Relaxed structures: In2Se3-tet on phosphorene

In the stack, the two sheets are strained by up to about 3% to share a cell.

The stack (In24P44Se36), relaxed in r2SCAN+rVV10:
104
Lattice="13.7117 0 0 6.7363 12.1985 0 0 0 26.3312" pbc="T T F"
P 11.198 0.267 7.001
P 13.414 0.293 6.979
P 5.577 1.373 7.007
P 7.794 1.4 7.002
P 2.174 2.508 6.998
P 13.669 2.484 7.001
P 8.048 3.592 6.985
P 10.265 3.616 6.991
P 4.644 4.727 7.012
P 16.14 4.699 7.008
P 10.521 5.807 6.981
P 12.737 5.834 7.003
P 4.899 6.917 7.001
P 7.114 6.945 7.007
P 12.992 8.024 7.006
P 15.207 8.055 7.012
P 7.373 9.133 6.999
P 9.587 9.162 7.005
P 15.462 10.245 7.012
P 17.677 10.276 6.993
P 9.843 11.351 7.01
P 12.058 11.38 7.009
P 8.392 0.826 9.088
P 10.61 0.846 9.089
P 2.761 1.93 9.081
P 4.985 1.951 9.09
P 10.856 3.045 9.078
P 13.072 3.058 9.088
P 5.242 4.145 9.094
P 7.463 4.165 9.068
P 13.325 5.255 9.091
P 15.546 5.277 9.093
P 7.711 6.359 9.088
P 9.926 6.383 9.061
P 4.315 7.502 9.082
P 15.806 7.47 9.094
P 10.173 8.576 9.086
P 12.392 8.605 9.089
P 6.78 9.722 9.075
P 18.277 9.693 9.07
P 12.649 10.798 9.094
P 14.871 10.829 9.098
P 7.024 11.913 9.058
P 9.242 11.936 9.09
Se 0.324 0.167 12.579
Se 7.174 0.163 12.567
Se 3.732 2.2 12.577
Se 10.586 2.196 12.577
Se 7.134 4.235 12.581
Se 13.996 4.231 12.572
Se 3.686 6.263 12.566
Se 10.548 6.268 12.578
Se 7.097 8.295 12.565
Se 13.954 8.299 12.565
Se 10.507 10.331 12.561
Se 17.357 10.332 12.57
In 4.865 0.169 13.821
In 11.719 0.17 13.825
In 1.418 2.21 13.826
In 8.271 2.203 13.821
In 4.821 4.247 13.826
In 11.683 4.244 13.823
In 8.232 6.282 13.826
In 15.09 6.281 13.822
In 4.785 8.308 13.819
In 11.645 8.315 13.823
In 8.196 10.336 13.82
In 15.048 10.338 13.823
Se 4.886 0.169 16.332
Se 11.743 0.168 16.335
Se 1.439 2.203 16.335
Se 8.294 2.202 16.331
Se 4.845 4.235 16.336
Se 11.703 4.234 16.333
Se 8.255 6.267 16.336
Se 15.109 6.268 16.333
Se 4.806 8.301 16.331
Se 11.663 8.302 16.334
Se 8.215 10.333 16.332
Se 15.069 10.335 16.334
In 2.607 0.166 18.02
In 9.462 0.165 18.02
In 6.014 2.199 18.021
In 12.87 2.199 18.02
In 2.566 4.233 18.02
In 9.422 4.234 18.02
In 5.974 6.266 18.02
In 12.831 6.267 18.02
In 9.383 8.3 18.02
In 16.238 8.299 18.02
In 5.935 10.332 18.02
In 12.791 10.331 18.02
Se 0.302 0.172 19.342
Se 7.157 0.173 19.342
Se 3.709 2.205 19.342
Se 10.565 2.206 19.341
Se 7.117 4.238 19.342
Se 13.973 4.239 19.342
Se 3.669 6.272 19.342
Se 10.526 6.272 19.342
Se 7.078 8.305 19.342
Se 13.934 8.305 19.343
Se 10.486 10.338 19.343
Se 17.342 10.338 19.342
